Relaxed surfaces of Fe6GeSb3 (R3m)

Miller indices refer to the conventional cell with roughly a = 5.3 Å, c = 19.6 Å. A slab's termination, or an adsorbate's site, needn't be the most stable one. Unless it was free, the lattice is the bulk crystal's, which may come from another functional.

A (10-11) slab (18 Fe, 3 Ge and 9 Sb atoms, net moment 46.1 μB), relaxed in r2SCAN with the first 10 atoms held:
30
Lattice="5.3084 0 0 -2.6542 6.8143 0 0 0 26.7179" pbc="T T F"
Sb 2.654 4.735 11.619
Fe 0 4.602 11.707
Sb 2.654 0.398 12.62
Fe 1.283 2.726 12.896
Fe 4.025 2.726 12.896
Fe -1.279 5.101 13.866
Fe 1.279 5.101 13.866
Sb 0 0.679 14.128
Fe 0 3.225 15.061
Ge 2.654 3.29 15.098
Sb 0 3.348 6.976
Fe 2.654 3.459 7.42
Sb 2.654 6.123 7.852
Fe 1.309 1.69 8.604
Fe 3.999 1.69 8.604
Fe -1.338 4.045 9.389
Fe 1.338 4.045 9.389
Sb 0 6.389 9.458
Fe 2.654 2.139 10.658
Ge 0 2.224 10.701
Sb 0 5.834 16.084
Fe 2.654 5.705 16.165
Sb 0 1.498 17.293
Fe -1.375 3.778 17.275
Fe 1.375 3.778 17.275
Fe -1.364 6.208 18.302
Fe 1.364 6.208 18.302
Sb 2.654 1.745 18.924
Fe 2.654 4.343 19.287
Ge 0 4.492 19.464

A (0001) slab (12 Fe, 2 Ge and 6 Sb atoms, net moment 30.8 μB), relaxed in r2SCAN with the first 6 atoms held:
20
Lattice="5.3084 0 0 -2.6542 4.5972 0 0 0 25.4363" pbc="T T F"
Fe 0 1.477 11.508
Fe -1.375 3.859 11.508
Fe 1.375 3.859 11.508
Sb 2.654 1.532 11.657
Sb 0 0 13.846
Sb 0 3.065 13.78
Sb 0 0 7.108
Sb 2.654 1.532 7.167
Fe 1.293 0.746 9.386
Fe 4.016 0.746 9.386
Fe 2.654 3.105 9.386
Ge 0 3.065 9.464
Fe 0 1.547 16.073
Ge 2.654 1.532 16.064
Fe -1.315 3.824 16.073
Fe 1.315 3.824 16.073
Fe -1.279 2.327 18.056
Fe 1.279 2.327 18.056
Fe 0 4.541 18.056
Sb 0 0 18.651

A (01-12) slab (18 Fe, 3 Ge and 9 Sb atoms, net moment 47.3 μB), relaxed in r2SCAN with the first 10 atoms held:
30
Lattice="5.3084 0 0 0 7.313 0 0 0 25.0063" pbc="T T F"
Fe 0 0.147 11.314
Ge 2.654 0.175 11.383
Fe 1.279 2.362 11.518
Fe 4.029 2.362 11.518
Sb 0 4.794 11.827
Sb 2.654 4.092 13.191
Fe 1.371 6.465 13.47
Fe 3.937 6.465 13.47
Fe 2.654 1.364 13.68
Sb 0 1.522 13.692
Ge 0 2.213 7.24
Fe 2.654 2.113 7.341
Sb 2.654 6.809 7.281
Fe 1.392 4.286 7.447
Fe 3.916 4.286 7.447
Sb 0 6.131 8.799
Fe 1.307 1.106 9.306
Fe 4.002 1.106 9.306
Fe 0 3.378 9.536
Sb 2.654 3.548 9.627
Fe 2.654 5.54 15.444
Ge 0 5.581 15.373
Fe 1.388 0.411 15.772
Fe 3.92 0.411 15.772
Sb 2.654 2.761 16.158
Fe 1.204 4.627 17.316
Fe 4.104 4.627 17.316
Sb 0 2.133 17.673
Fe 0 6.794 17.661
Sb 2.654 6.696 18.158

A (0001) slab (24 Fe, 4 Ge and 12 Sb atoms, net moment 60.6 μB), relaxed in r2SCAN with the first 20 atoms held:
40
Lattice="5.3084 0 0 0 9.1945 0 0 0 27.5595" pbc="T T F"
Fe 0 1.477 11.508
Fe 1.375 3.859 11.508
Fe 3.933 3.859 11.508
Fe 2.654 6.074 11.508
Fe 1.279 8.456 11.508
Fe 4.029 8.456 11.508
Sb 2.654 1.532 11.657
Sb 0 6.13 11.657
Sb 0 0 13.846
Sb 0 3.065 13.78
Sb 2.654 4.597 13.846
Sb 2.654 7.662 13.78
Ge 2.654 1.532 16.106
Fe 0 1.583 16.052
Fe 1.283 3.806 16.052
Fe 4.025 3.806 16.052
Ge 0 6.13 16.106
Fe 2.654 6.18 16.052
Fe 1.371 8.403 16.052
Fe 3.937 8.403 16.052
Sb 0 9.087 7.098
Sb 2.654 1.585 7.26
Sb 0 5.966 7.323
Fe 1.294 0.684 9.396
Fe 4.015 0.684 9.396
Ge 0 3.083 9.411
Fe 2.654 3.129 9.412
Fe 1.411 5.364 9.428
Fe 3.897 5.364 9.428
Ge 2.654 7.638 9.425
Fe 0 7.702 9.407
Fe 0 4.485 18.049
Fe 1.39 6.95 18.051
Fe 3.918 6.95 18.051
Fe 2.654 9.138 18.101
Fe 1.27 2.307 18.163
Fe 4.039 2.307 18.163
Sb 2.654 4.626 18.579
Sb 0 9.159 18.565
Sb 2.654 1.467 20.235

A (02-21) slab (30 Fe, 5 Ge and 15 Sb atoms, net moment 77.9 μB), relaxed in r2SCAN with the first 20 atoms held:
50
Lattice="5.3084 0 0 -2.6542 13.3677 0 0 0 24.9286" pbc="T T F"
Fe 0 1.725 10.387
Ge 2.654 1.773 10.444
Fe -1.371 8.4 10.463
Fe 1.371 8.4 10.463
Sb 2.654 6.058 10.938
Sb 2.654 12.72 11.707
Sb 0 3.773 12.217
Fe -1.375 10.312 12.173
Fe 1.375 10.312 12.173
Fe 2.654 3.619 12.255
Fe 1.371 1.453 12.746
Fe 3.937 1.453 12.746
Fe 2.654 8.145 12.67
Ge 0 8.193 12.727
Sb 0 12.478 13.222
Sb 2.654 5.772 13.99
Fe 1.375 3.365 14.456
Fe 3.933 3.365 14.456
Fe 0 10.039 14.538
Sb 2.654 10.194 14.501
Sb 0 13.24 6.846
Sb 2.654 4.067 7.38
Fe -1.271 10.843 7.714
Fe 1.271 10.843 7.714
Fe 0 3.967 7.831
Ge 2.654 8.806 8.18
Fe 1.351 1.929 8.311
Fe 3.958 1.929 8.311
Fe 0 8.762 8.276
Sb 2.654 13.032 8.324
Sb 0 6.299 9.133
Fe 1.325 3.908 9.88
Fe 3.983 3.908 9.88
Fe 2.654 10.672 9.972
Sb 0 10.816 10.009
Ge 0 1.189 14.828
Fe 2.654 1.19 14.912
Fe -1.287 7.881 14.94
Fe 1.287 7.881 14.94
Sb 0 5.505 15.733
Sb 0 12.105 16.522
Fe 0 3.017 16.579
Fe -1.315 9.819 16.716
Fe 1.315 9.819 16.716
Fe 1.204 0.879 16.986
Fe 4.105 0.879 16.986
Fe 0 7.77 17.023
Sb 2.654 3.137 17.051
Ge 2.654 7.797 17.227
Sb 2.654 11.914 18.04

A (01-11) slab (42 Fe, 7 Ge and 21 Sb atoms, net moment 110.3 μB), relaxed in r2SCAN with the first 28 atoms held:
70
Lattice="5.3084 0 0 -2.6542 20.4429 0 0 0 24.7173" pbc="T T F"
Fe -1.375 16.674 10.32
Fe 1.375 16.674 10.32
Ge 0 14.506 10.635
Fe 2.654 14.465 10.573
Fe 2.654 2.854 11.148
Sb 0 3.012 11.127
Fe 1.371 0.647 11.394
Fe 3.937 0.647 11.394
Sb 2.654 11.959 11.619
Sb 0 18.709 11.605
Fe 1.375 9.515 11.813
Fe 3.933 9.515 11.813
Ge 0 7.347 12.128
Fe 2.654 7.306 12.066
Fe 0 16.138 12.641
Sb 2.654 16.296 12.62
Fe -1.283 13.931 12.887
Fe 1.283 13.931 12.887
Sb 2.654 4.8 13.113
Sb 0 11.55 13.098
Fe 1.375 2.356 13.307
Fe 3.933 2.356 13.307
Fe 2.654 0.147 13.559
Ge 0 0.188 13.621
Fe 0 8.979 14.134
Sb 2.654 9.137 14.114
Fe 1.283 6.772 14.38
Fe 4.025 6.772 14.38
Sb 0 13.005 6.839
Fe -1.263 10.524 7.442
Fe 1.263 10.524 7.442
Ge 2.654 8.458 7.686
Fe 0 8.378 7.78
Sb 0 17.107 7.861
Sb 0 5.805 8.27
Sb 2.654 12.625 8.284
Fe 2.654 16.956 8.279
Fe -1.304 14.875 8.531
Fe 1.304 14.875 8.531
Fe 1.283 3.355 8.878
Fe 4.025 3.355 8.878
Ge 2.654 1.258 9.109
Fe 0 1.204 9.22
Fe 2.654 10.107 9.668
Sb 0 10.262 9.723
Sb 2.654 19.13 9.844
Sb 2.654 5.439 9.895
Fe 1.344 7.806 9.909
Fe 3.964 7.806 9.909
Sb 0 4.349 14.83
Sb 0 18.027 14.793
Ge 2.654 13.462 14.929
Fe -1.269 15.647 14.883
Fe 1.269 15.647 14.883
Fe 0 13.438 15.008
Fe 0 1.821 15.439
Fe -1.429 20.077 15.666
Fe 1.429 20.077 15.666
Sb 2.654 1.889 15.887
Fe 1.316 8.523 16.284
Fe 3.993 8.523 16.284
Sb 0 10.825 16.327
Fe 0 6.434 16.426
Sb 2.654 17.696 16.417
Ge 2.654 6.463 16.633
Fe 2.654 15.096 16.921
Fe -1.456 12.9 17.029
Fe 1.456 12.9 17.029
Sb 0 15.1 17.426
Sb 2.654 10.47 17.823

A (1 0 -1 10) slab (36 Fe, 6 Ge and 18 Sb atoms, net moment 94 μB), relaxed in r2SCAN with the first 28 atoms held:
60
Lattice="5.3084 0 0 0 16.7008 0 0 0 28.1722" pbc="T T F"
Fe 1.375 0.831 11.835
Fe 3.933 0.831 11.835
Sb 2.654 6.681 11.893
Fe 0 13.162 12.226
Ge 2.654 13.231 12.196
Sb 2.654 3.025 12.623
Fe 0 3.017 12.782
Sb 2.654 9.52 13.052
Fe 1.371 15.341 13.17
Fe 3.937 15.341 13.17
Fe 1.279 5.05 13.663
Fe 4.029 5.05 13.663
Sb 0 10.9 13.721
Ge 0 0.748 14.024
Fe 2.654 0.68 14.053
Sb 0 7.243 14.451
Fe 2.654 7.235 14.61
Sb 0 13.738 14.879
Fe 1.283 2.859 14.998
Fe 4.025 2.859 14.998
Fe 1.375 9.268 15.49
Fe 3.933 9.268 15.49
Sb 2.654 15.118 15.549
Fe 0 4.898 15.881
Ge 2.654 4.966 15.851
Sb 2.654 11.462 16.279
Fe 0 11.453 16.437
Sb 2.654 1.256 16.707
Sb 0 7.611 7.259
Fe 2.654 7.657 7.827
Fe 1.33 9.595 8.53
Fe 3.978 9.595 8.53
Sb 2.654 11.899 8.626
Fe 0 11.614 9.34
Fe 1.245 7.126 9.7
Fe 4.063 7.126 9.7
Fe 1.296 13.589 10.146
Fe 4.013 13.589 10.146
Sb 0 15.864 10.356
Fe 2.654 9.04 10.497
Ge 0 9.108 10.613
Fe 2.654 15.553 11.035
Sb 0 5.089 11.068
Fe 1.352 11.15 11.295
Fe 3.956 11.15 11.295
Fe 1.354 6.967 16.835
Fe 3.954 6.967 16.835
Fe 1.271 13.488 17.196
Fe 4.037 13.488 17.196
Sb 0 2.582 17.382
Ge 0 9.004 17.641
Fe 2.654 8.965 17.695
Sb 0 5.356 18.57
Fe 1.296 10.974 18.593
Fe 4.013 10.974 18.593
Sb 2.654 6.726 19.224
Fe 0 12.949 19.196
Ge 2.654 13.179 19.24
Sb 2.654 9.561 20.433
Sb 0 11.035 20.988
